Relaxed structures from a DFT study of a free-standing (110) film of 8 cation layers cut from polar orthorhombic (Pca21) Hf0.5Zr0.5O2; polar axis c, Hf and Zr in alternate planes, with 5 H2O taken up on each face per 37 Å² cell

They can include metastable forms, forms that only their symmetry keeps from distorting, and reference structures, such as a clean host or a free molecule. Many lattices were held, and may come from another functional. Learned potentials proposed many of the starting structures, and made any amorphous part.

A film (20 H, 8 Hf, 42 O and 8 Zr atoms), relaxed in r2SCAN+rVV10:
78
Lattice="5.0607 0 0 0 7.2744 0 0 0 35.7" pbc="T T F"
H 1.083 1.455 6.993
O 1.264 1.743 7.889
H 1.224 0.93 8.502
H 0.308 2.706 8.94
O 3.537 5.801 8.945
H 2.267 2.751 9.015
H 3.205 4.89 8.98
H 2.748 6.334 9.175
H 0.319 6.655 9.25
O 1.08 7.145 9.599
O 0.01 3.274 9.683
H 4.043 3.176 9.775
O 2.609 3.094 9.856
H 4.368 5.455 10.474
H 3.161 1.424 10.597
O 3.154 0.716 11.265
O 4.945 5.348 11.267
Zr 1.273 3.591 11.477
O 2.363 5.359 11.663
Hf 1.259 7.064 11.681
O 0.587 1.724 12.06
O 3.073 3.198 12.568
Hf 3.75 5.2 13.143
Zr 3.831 1.474 13.239
O 0.462 4.056 13.447
O 0.002 6.845 13.391
O 2.537 7.101 13.494
O 0 1.756 14.922
O 2.997 4.675 14.931
O 2.526 1.932 15.066
Zr 1.254 0.047 15.172
Hf 1.226 3.57 15.282
O 0.519 5.514 15.791
O 3.074 7.038 16.258
Hf 3.768 1.712 16.763
Zr 3.761 5.232 16.892
O 5.028 3.375 16.996
O 0.519 0.627 17.12
O 2.499 3.528 17.137
O 3.05 1.175 18.579
O 5.029 5.548 18.562
O 2.498 5.701 18.702
Zr 1.231 3.844 18.806
Hf 1.238 0.09 18.936
O 0.543 2.039 19.439
O 3.05 3.562 19.906
Hf 3.756 5.505 20.417
Zr 3.786 1.755 20.526
O 5.058 7.143 20.632
O 2.532 0.045 20.778
O 0.466 4.399 20.768
O 0.007 1.972 22.206
O 2.533 2.229 22.307
O 2.992 5.017 22.252
Zr 1.301 0.324 22.459
Hf 1.22 3.874 22.556
O 0.541 5.875 23.13
O 3.117 0.074 23.639
Hf 3.789 2.009 24.017
O 4.893 3.715 24.036
Zr 3.803 5.482 24.224
O 0.624 1.082 24.434
O 2.414 3.725 24.432
H 0.632 0.375 25.103
H 1.838 3.618 25.226
O 0.08 5.977 25.843
H 1.513 5.896 25.925
O 2.541 5.8 26.017
O 3.611 1.927 26.1
H 2.85 2.416 26.449
H 0.22 2.736 26.525
H 0.676 4.18 26.721
H 4.798 6.322 26.683
O 1.009 3.269 26.755
H 2.838 6.367 26.761
H 3.757 0.868 27.196
O 3.798 0.055 27.809
H 3.63 0.345 28.707

A film (20 H, 8 Hf, 42 O and 8 Zr atoms), relaxed in r2SCAN+rVV10:
78
Lattice="5.0607 0 0 0 7.2744 0 0 0 35.7" pbc="T T F"
H 1.057 1.449 6.996
O 1.277 1.732 7.885
H 1.238 0.919 8.498
H 0.329 2.692 8.939
O 3.559 5.793 8.941
H 2.286 2.744 9.01
H 3.228 4.881 8.972
H 2.768 6.324 9.17
H 0.339 6.642 9.247
O 1.1 7.132 9.595
O 0.031 3.264 9.679
H 4.063 3.166 9.772
O 2.629 3.082 9.852
H 4.387 5.444 10.471
H 3.178 1.414 10.593
O 3.173 0.706 11.262
O 4.963 5.337 11.265
Zr 1.292 3.58 11.473
O 2.383 5.348 11.66
Hf 1.278 7.053 11.677
O 0.605 1.713 12.055
O 3.091 3.187 12.564
Hf 3.769 5.189 13.14
Zr 3.85 1.463 13.236
O 0.481 4.044 13.444
O 0.021 6.833 13.388
O 2.556 7.09 13.49
O 0.019 1.743 14.919
O 3.015 4.663 14.928
O 2.545 1.92 15.064
Zr 1.274 0.034 15.17
Hf 1.245 3.558 15.279
O 0.537 5.502 15.787
O 3.093 7.025 16.256
Hf 3.787 1.699 16.759
Zr 3.781 5.219 16.89
O 5.048 3.363 16.994
O 0.539 0.614 17.118
O 2.518 3.516 17.135
O 3.069 1.163 18.576
O 5.048 5.535 18.559
O 2.517 5.688 18.699
Zr 1.251 3.831 18.804
Hf 1.257 0.078 18.933
O 0.562 2.026 19.437
O 3.07 3.55 19.904
Hf 3.775 5.493 20.414
Zr 3.804 1.743 20.524
O 0.015 7.132 20.629
O 2.55 0.033 20.775
O 0.487 4.389 20.765
O 0.025 1.963 22.203
O 3.013 5.006 22.25
O 2.552 2.218 22.304
Zr 1.32 0.315 22.456
Hf 1.239 3.864 22.553
O 0.561 5.865 23.125
O 3.135 0.064 23.636
Hf 3.808 1.999 24.014
O 4.914 3.704 24.034
Zr 3.824 5.472 24.22
O 0.642 1.072 24.431
O 2.434 3.715 24.429
H 0.65 0.363 25.098
H 1.858 3.608 25.223
O 0.104 5.97 25.837
H 1.536 5.886 25.922
O 2.565 5.787 26.016
O 3.631 1.918 26.097
H 2.868 2.407 26.446
H 0.24 2.729 26.519
H 0.698 4.172 26.719
H 4.823 6.317 26.677
O 1.03 3.26 26.75
H 2.862 6.354 26.76
H 3.779 0.86 27.191
O 3.823 0.046 27.803
H 3.674 0.336 28.704

A film (20 H, 8 Hf, 42 O and 8 Zr atoms), relaxed in r2SCAN+rVV10:
78
Lattice="5.0607 0 0 0 7.2744 0 0 0 35.7" pbc="T T F"
H 1.092 1.451 6.997
O 1.289 1.737 7.89
H 1.25 0.925 8.503
H 0.34 2.7 8.942
O 3.569 5.794 8.948
H 2.298 2.746 9.015
H 3.236 4.883 8.982
H 2.78 6.328 9.176
H 0.351 6.647 9.251
O 1.111 7.138 9.6
O 0.042 3.269 9.684
H 4.074 3.171 9.776
O 2.641 3.087 9.857
H 4.398 5.449 10.475
H 3.19 1.419 10.597
O 3.184 0.711 11.266
O 4.974 5.343 11.269
Zr 1.303 3.585 11.478
O 2.393 5.353 11.663
Hf 1.289 7.058 11.682
O 0.616 1.719 12.06
O 3.102 3.193 12.569
Hf 3.779 5.194 13.144
Zr 3.86 1.468 13.241
O 0.492 4.051 13.448
O 0.031 6.839 13.392
O 2.566 7.095 13.494
O 0.029 1.75 14.922
O 3.026 4.669 14.932
O 2.555 1.926 15.067
Zr 1.283 0.04 15.173
Hf 1.255 3.564 15.283
O 0.548 5.508 15.792
O 3.103 7.031 16.259
Hf 3.796 1.705 16.763
Zr 3.79 5.226 16.893
O 5.057 3.369 16.997
O 0.549 0.621 17.121
O 2.527 3.522 17.138
O 3.078 1.169 18.579
O 5.057 5.542 18.563
O 2.526 5.695 18.702
Zr 1.259 3.838 18.806
Hf 1.266 0.084 18.937
O 0.571 2.033 19.44
O 3.079 3.556 19.907
Hf 3.784 5.499 20.417
Zr 3.813 1.749 20.527
O 0.024 7.138 20.633
O 2.559 0.039 20.778
O 0.495 4.394 20.768
O 0.034 1.968 22.207
O 2.56 2.223 22.307
O 3.021 5.011 22.253
Zr 1.329 0.319 22.459
Hf 1.247 3.868 22.557
O 0.569 5.87 23.13
O 3.144 0.069 23.64
Hf 3.817 2.004 24.018
O 4.921 3.709 24.037
Zr 3.832 5.477 24.223
O 0.651 1.077 24.434
O 2.442 3.719 24.433
H 0.658 0.369 25.102
H 1.866 3.612 25.226
O 0.111 5.975 25.842
H 1.544 5.891 25.925
O 2.572 5.792 26.018
O 3.64 1.922 26.1
H 2.879 2.412 26.449
H 0.248 2.732 26.524
H 0.706 4.176 26.723
H 4.828 6.316 26.683
O 1.038 3.264 26.755
H 2.87 6.362 26.76
H 3.781 0.863 27.196
O 3.822 0.05 27.809
H 3.628 0.335 28.703
